Relaxed structures from a DFT study of these cases:
- MoCl5 adsorbed on a full inhibitor layer of pyridine (bound by pyridine → C5H4N* + H*; 3.8 per nm²) on bare C54-TiSi2(001)
- MoCl5 adsorbed on a full inhibitor layer of pyridine (bound by pyridine → C5H4N* + H*; 3.8 per nm²), less one molecule per cell, on bare C54-TiSi2(001)
- the reaction MoCl5 → MoCl4* + Cl* at a full inhibitor layer of pyridine (bound by pyridine → C5H4N* + H*; 3.8 per nm²), less one molecule per cell, on bare C54-TiSi2(001)

They can include metastable forms and reference structures, such as a clean host or a free molecule. Learned potentials proposed many of the starting structures, and made any amorphous part.

A slab (C25Cl5H25MoN5Si64Ti32, net moment 0.9 μB), relaxed in r2SCAN+rVV10 with the first 48 atoms held:
157
Lattice="12.5473 0 0 -1.763 12.492 0 0 0 25" pbc="T T F"
Si 4.962 0.254 6
Ti 2.242 0.781 6
Si 12.07 1.307 6
Si 9.447 1.816 6
Ti 6.727 2.342 6
Si 4.008 2.869 6
Si 1.384 3.377 6
Ti 11.212 3.904 6
Si 8.493 4.43 6
Si 5.869 4.939 6
Ti 3.15 5.465 6
Si 0.43 5.992 6
Si 10.354 6.5 6
Ti 7.634 7.027 6
Si 4.915 7.553 6
Si 2.292 8.062 6
Ti -0.428 8.588 6
Si 9.4 9.115 6
Si 6.776 9.623 6
Ti 4.057 10.15 6
Si 1.338 10.676 6
Si -1.286 11.184 6
Ti 8.542 11.711 6
Si 5.822 12.238 6
Ti 0 0 8.127
Si 9.828 0.527 8.127
Si 7.204 1.035 8.127
Ti 4.485 1.562 8.127
Si 1.765 2.088 8.127
Si 11.689 2.596 8.127
Ti 8.97 3.123 8.127
Si 6.25 3.65 8.127
Si 3.627 4.158 8.127
Ti 0.907 4.684 8.127
Si 10.735 5.211 8.127
Si 8.112 5.719 8.127
Ti 5.392 6.246 8.127
Si 2.673 6.773 8.127
Si 0.049 7.281 8.127
Ti 9.877 7.808 8.127
Si 7.158 8.334 8.127
Si 4.534 8.842 8.127
Ti 1.815 9.369 8.127
Si -0.905 9.896 8.127
Si 9.019 10.404 8.127
Ti 6.299 10.931 8.127
Si 3.58 11.457 8.127
Si 0.956 11.965 8.127
Si 3.54 0.549 10.244
Si 0.923 1.031 10.211
Si 8.059 2.035 10.224
Si 9.883 4.137 10.244
Si 8.953 6.749 10.192
Si 0.861 8.307 10.244
Ti 8.12 9.347 10.215
Si 9.899 11.413 10.237
Ti 6.259 0.016 10.324
Si 5.384 2.598 10.29
Ti 2.663 3.163 10.337
Si -0.046 3.665 10.272
Ti 7.187 4.661 10.302
Si 4.491 5.223 10.312
Si 1.824 5.727 10.278
Ti 11.66 6.246 10.312
Si 6.272 7.332 10.304
Si 10.839 8.82 10.3
Si 5.421 9.87 10.327
Si 2.769 10.417 10.278
Ti 0.043 10.928 10.26
Si 7.188 11.943 10.271
Ti 10.771 1.548 10.376
Ti 3.572 7.818 10.437
Si 8.666 7.953 12.196
Si 11.422 0.089 12.323
Si 3.344 1.805 12.262
Si 7.78 3.169 12.268
Ti 9.383 5.448 12.332
Si 6.785 6.109 12.306
Si 0.55 9.587 12.322
Si 7.893 10.749 12.258
Si -0.305 12.333 12.328
Ti 8.592 0.73 12.424
Ti 0.496 2.256 12.361
Si -0.381 4.855 12.401
Ti 1.343 7.032 12.433
Si 4.864 11.108 12.377
Si 5.905 1.404 12.547
Ti 5.064 3.933 12.527
Si 3.921 6.237 12.481
Ti 10.473 10.148 12.472
Ti 2.196 11.753 12.48
Si 10.366 3.029 12.585
Si 11.202 7.521 12.581
Ti 6.051 8.599 12.642
Si 3.154 9.262 12.608
Si 2.138 4.453 12.707
H 6.935 10.13 13.313
H -0.47 10.033 13.475
H 5.748 11.882 13.46
H 4.852 7.174 13.63
H 0.61 11.816 13.558
C 10.208 2.304 14.344
C 5.627 0.806 14.366
N 9.489 1.133 14.355
N 1.158 2.429 14.354
C 1.867 3.594 14.443
N 1.775 7.792 14.429
C 10.727 7.944 14.412
C 2.702 8.794 14.398
N 4.521 0.02 14.466
Cl 8.377 5.324 14.518
N 10.275 9.232 14.455
Mo 5.943 6.165 14.728
Cl 5.296 3.851 14.872
Cl 6.636 8.511 15.011
H 0.385 0.751 15.271
C 0.937 1.671 15.439
H 7.174 1.832 15.43
H 7.035 12.007 15.444
C 9.338 0.455 15.509
C 6.29 1.216 15.518
C 10.663 2.843 15.544
H 11.21 3.779 15.522
H 10.989 6.132 15.52
H 3.846 10.197 15.531
H 0.543 6.611 15.574
C 10.674 7.167 15.566
C 1.199 7.47 15.593
C 3.052 9.462 15.564
C 9.824 9.755 15.602
H 9.49 10.788 15.557
C 2.248 4.045 15.7
H 1.314 11.673 15.673
C 2.222 12.263 15.669
H 2.778 4.982 15.789
Cl 4.108 6.668 16.095
C 9.803 0.938 16.717
C 1.363 2.05 16.697
C 10.447 2.176 16.74
C 10.153 7.688 16.742
C 2.37 9.197 16.744
C 4.563 0.224 16.843
C 5.759 0.927 16.768
C 2.003 3.276 16.831
C 1.42 8.185 16.757
C 9.743 9.015 16.768
Cl 6.881 5.829 16.984
H 1.173 1.405 17.546
H 9.64 0.366 17.621
H 10.04 7.059 17.616
H 2.606 9.746 17.647
H 6.246 1.293 17.664
H 10.794 2.598 17.676
H 0.886 7.916 17.659
H 9.322 9.459 17.661
H 4.083 0.02 17.791
H 2.334 3.63 17.801

A slab (C25Cl5H25MoN5Si64Ti32, net moment 0.8 μB), relaxed in r2SCAN+rVV10 with the first 48 atoms held:
157
Lattice="12.5473 0 0 -1.763 12.492 0 0 0 25" pbc="T T F"
Si 4.962 0.254 6
Ti 2.242 0.781 6
Si 12.07 1.307 6
Si 9.447 1.816 6
Ti 6.727 2.342 6
Si 4.008 2.869 6
Si 1.384 3.377 6
Ti 11.212 3.904 6
Si 8.493 4.43 6
Si 5.869 4.939 6
Ti 3.15 5.465 6
Si 0.43 5.992 6
Si 10.354 6.5 6
Ti 7.634 7.027 6
Si 4.915 7.553 6
Si 2.292 8.062 6
Ti -0.428 8.588 6
Si 9.4 9.115 6
Si 6.776 9.623 6
Ti 4.057 10.15 6
Si 1.338 10.676 6
Si -1.286 11.184 6
Ti 8.542 11.711 6
Si 5.822 12.238 6
Ti 0 0 8.127
Si 9.828 0.527 8.127
Si 7.204 1.035 8.127
Ti 4.485 1.562 8.127
Si 1.765 2.088 8.127
Si 11.689 2.596 8.127
Ti 8.97 3.123 8.127
Si 6.25 3.65 8.127
Si 3.627 4.158 8.127
Ti 0.907 4.684 8.127
Si 10.735 5.211 8.127
Si 8.112 5.719 8.127
Ti 5.392 6.246 8.127
Si 2.673 6.773 8.127
Si 0.049 7.281 8.127
Ti 9.877 7.808 8.127
Si 7.158 8.334 8.127
Si 4.534 8.842 8.127
Ti 1.815 9.369 8.127
Si -0.905 9.896 8.127
Si 9.019 10.404 8.127
Ti 6.299 10.931 8.127
Si 3.58 11.457 8.127
Si 0.956 11.965 8.127
Si 3.541 0.55 10.235
Si 0.91 1.046 10.216
Si 8.039 2.059 10.234
Si -0.053 3.629 10.233
Si 8.998 6.706 10.248
Ti 8.138 9.339 10.221
Si 9.883 11.444 10.219
Ti 6.249 0.022 10.325
Ti 10.739 1.561 10.343
Si 5.372 2.612 10.267
Ti 2.656 3.176 10.331
Si 9.894 4.139 10.318
Ti 7.186 4.657 10.294
Si 4.46 5.277 10.327
Si 1.837 5.739 10.283
Si 6.307 7.29 10.279
Si 0.855 8.307 10.254
Si 10.837 8.815 10.302
Si 5.427 9.868 10.298
Si 2.759 10.415 10.272
Ti 0.04 10.936 10.257
Si 7.171 11.947 10.253
Ti -0.878 6.241 10.402
Ti 3.585 7.83 10.428
Si 3.326 1.797 12.245
Si 8.709 7.937 12.229
Si 7.861 10.761 12.236
Si 11.399 0.166 12.286
Si 7.796 3.2 12.298
Si 6.812 6.081 12.317
Si 0.509 9.586 12.338
Si 4.831 11.065 12.349
Si -0.294 12.335 12.327
Ti 8.526 0.714 12.401
Ti 0.54 2.29 12.38
Ti 5.055 3.953 12.448
Si -0.373 4.719 12.396
Ti 1.287 7.035 12.446
Ti 10.464 10.242 12.422
Ti 6.033 8.574 12.536
Ti 2.208 11.751 12.456
Si 5.897 1.443 12.56
Ti 9.448 5.445 12.579
Si 4.044 6.386 12.569
Si 3.101 9.247 12.607
Si 10.351 2.877 12.661
Si 2.187 4.55 12.666
Si 11.129 7.7 12.797
H 6.94 10.1 13.295
H -0.504 10.174 13.445
H 5.697 11.852 13.421
H 0.653 11.841 13.541
C 5.617 0.813 14.371
N 9.297 0.986 14.378
C 10.133 2.073 14.438
N 1.272 2.577 14.367
C 1.985 3.742 14.43
Mo 5.642 6.204 14.45
H 3.963 6.538 14.434
C 2.792 8.711 14.409
N 10.15 9.631 14.446
N 2.828 12.411 14.442
Cl 11.498 5.306 14.511
N 1.854 7.72 14.477
C 10.686 8.392 14.628
Cl 5.252 3.875 14.767
Cl 8.252 5.51 14.787
Cl 6.333 8.481 14.898
H 9.301 11.345 15.206
H 0.559 0.889 15.319
H 6.63 11.887 15.337
C 9.028 0.263 15.479
C 6.219 1.261 15.544
C 1.096 1.821 15.463
H 7.039 1.964 15.483
H 4.102 10.008 15.483
C 9.688 10.366 15.464
C 3.35 9.235 15.567
H 1.502 11.352 15.614
C 2.338 12.042 15.635
C 10.64 2.447 15.684
C 2.425 4.196 15.672
H 2.984 5.118 15.745
H 0.763 6.456 15.68
C 1.486 7.259 15.682
H 11.287 3.305 15.755
C 10.754 7.91 15.937
H 11.167 6.938 16.138
C 9.513 0.602 16.726
C 1.555 2.214 16.706
C 4.629 0.012 16.826
C 5.723 0.869 16.779
C 10.322 1.729 16.828
C 2.204 3.439 16.814
C 2.969 8.75 16.808
C 9.706 9.907 16.766
Cl 5.452 6.17 16.916
C 2.013 7.745 16.864
C 10.251 8.653 16.998
H 9.248 0.002 17.587
H 1.395 1.574 17.564
H 9.301 10.515 17.564
H 6.166 1.255 17.69
H 3.425 9.133 17.713
H 10.714 2.044 17.789
H 2.573 3.793 17.77
H 1.695 7.317 17.805
H 2.428 12.192 17.765
H 10.278 8.241 18

A slab (C25H25N5Si64Ti32), relaxed in r2SCAN+rVV10 with the first 48 atoms held:
151
Lattice="12.5473 0 0 -1.763 12.492 0 0 0 25" pbc="T T F"
Si 4.962 0.254 6
Ti 2.242 0.781 6
Si 12.07 1.307 6
Si 9.447 1.816 6
Ti 6.727 2.342 6
Si 4.008 2.869 6
Si 1.384 3.377 6
Ti 11.212 3.904 6
Si 8.493 4.43 6
Si 5.869 4.939 6
Ti 3.15 5.465 6
Si 0.43 5.992 6
Si 10.354 6.5 6
Ti 7.634 7.027 6
Si 4.915 7.553 6
Si 2.292 8.062 6
Ti -0.428 8.588 6
Si 9.4 9.115 6
Si 6.776 9.623 6
Ti 4.057 10.15 6
Si 1.338 10.676 6
Si -1.286 11.184 6
Ti 8.542 11.711 6
Si 5.822 12.238 6
Ti 0 0 8.127
Si 9.828 0.527 8.127
Si 7.204 1.035 8.127
Ti 4.485 1.562 8.127
Si 1.765 2.088 8.127
Si 11.689 2.596 8.127
Ti 8.97 3.123 8.127
Si 6.25 3.65 8.127
Si 3.627 4.158 8.127
Ti 0.907 4.684 8.127
Si 10.735 5.211 8.127
Si 8.112 5.719 8.127
Ti 5.392 6.246 8.127
Si 2.673 6.773 8.127
Si 0.049 7.281 8.127
Ti 9.877 7.808 8.127
Si 7.158 8.334 8.127
Si 4.534 8.842 8.127
Ti 1.815 9.369 8.127
Si -0.905 9.896 8.127
Si 9.019 10.404 8.127
Ti 6.299 10.931 8.127
Si 3.58 11.457 8.127
Si 0.956 11.965 8.127
Si 3.553 0.527 10.235
Si 0.907 1.028 10.25
Si 5.4 2.586 10.234
Ti 7.202 4.633 10.225
Si 4.462 5.225 10.228
Si 8.952 6.754 10.218
Ti 8.086 9.35 10.247
Si 8.047 2.063 10.295
Ti 2.678 3.158 10.322
Si -0.035 3.669 10.304
Si 9.893 4.155 10.264
Si 1.806 5.76 10.266
Ti 11.656 6.24 10.311
Si 6.327 7.223 10.278
Si 0.856 8.337 10.254
Si 10.816 8.831 10.325
Si 5.377 9.882 10.258
Si 2.741 10.436 10.281
Ti 0.031 10.933 10.287
Si 9.867 11.419 10.276
Si 7.239 11.941 10.28
Ti 6.275 0.026 10.35
Ti 10.756 1.555 10.406
Ti 3.58 7.84 10.385
Si 3.306 1.76 12.235
Si 8.658 8.001 12.238
Ti 4.976 3.917 12.305
Si 6.715 5.866 12.349
Si 11.424 0.1 12.363
Ti 0.564 2.315 12.43
Si 7.711 3.323 12.383
Si -0.315 4.859 12.431
Ti 9.371 5.482 12.352
Si 4.232 6.413 12.415
Ti 1.407 7.061 12.417
Ti 5.915 8.545 12.393
Si 0.553 9.589 12.368
Si 7.692 10.588 12.41
Si 4.942 11.075 12.376
Si -0.286 12.346 12.388
Ti 8.567 0.687 12.467
Si 11.273 7.505 12.511
Ti 10.429 10.135 12.532
Ti 2.238 11.751 12.489
Si 5.945 1.536 12.563
Si 10.384 3.072 12.592
Si 2.355 4.64 12.554
Si 3.167 9.296 12.598
H -0.503 10.046 13.507
H 5.698 11.902 13.536
H 4.82 7.405 13.598
H 6.986 9.687 13.597
H 0.667 11.833 13.611
C 10.239 2.323 14.34
N 1.507 2.734 14.328
C 2.378 3.803 14.262
C 10.831 7.793 14.348
C 5.657 0.976 14.356
N 9.418 1.219 14.386
N 2.04 7.616 14.429
C 2.956 8.632 14.38
N 2.988 12.444 14.443
N 10.317 9.06 14.477
H 3.834 4.985 15.293
H 11.312 5.962 15.343
H 0.77 1.158 15.449
H 6.904 2.356 15.414
H 11.496 3.651 15.441
C 3.165 4.132 15.366
C 6.189 1.545 15.514
C 1.449 2.005 15.462
C 10.847 2.785 15.507
C 10.903 6.959 15.463
C 3.586 9.062 15.547
H 4.334 9.844 15.476
H 6.849 12.188 15.527
C 9.256 0.568 15.557
H 1.041 6.228 15.582
C 1.742 7.053 15.614
C 9.901 9.492 15.674
H 9.522 10.509 15.709
H 1.87 11.213 15.666
C 2.608 12.007 15.657
C 3.082 3.388 16.534
C 2.208 2.301 16.576
C 9.86 0.978 16.729
C 10.664 2.121 16.711
C 10.425 7.394 16.693
C 4.878 0.036 16.831
C 5.808 1.075 16.76
C 2.303 7.477 16.802
C 3.247 8.505 16.77
C 9.926 8.689 16.803
H 3.696 3.638 17.392
H 2.125 1.676 17.456
H 9.693 0.417 17.639
H 11.147 2.473 17.615
H 10.437 6.732 17.552
H 6.219 1.513 17.663
H 2.016 6.998 17.729
H 3.715 8.853 17.683
H 9.549 9.072 17.743
H 2.775 12.134 17.781
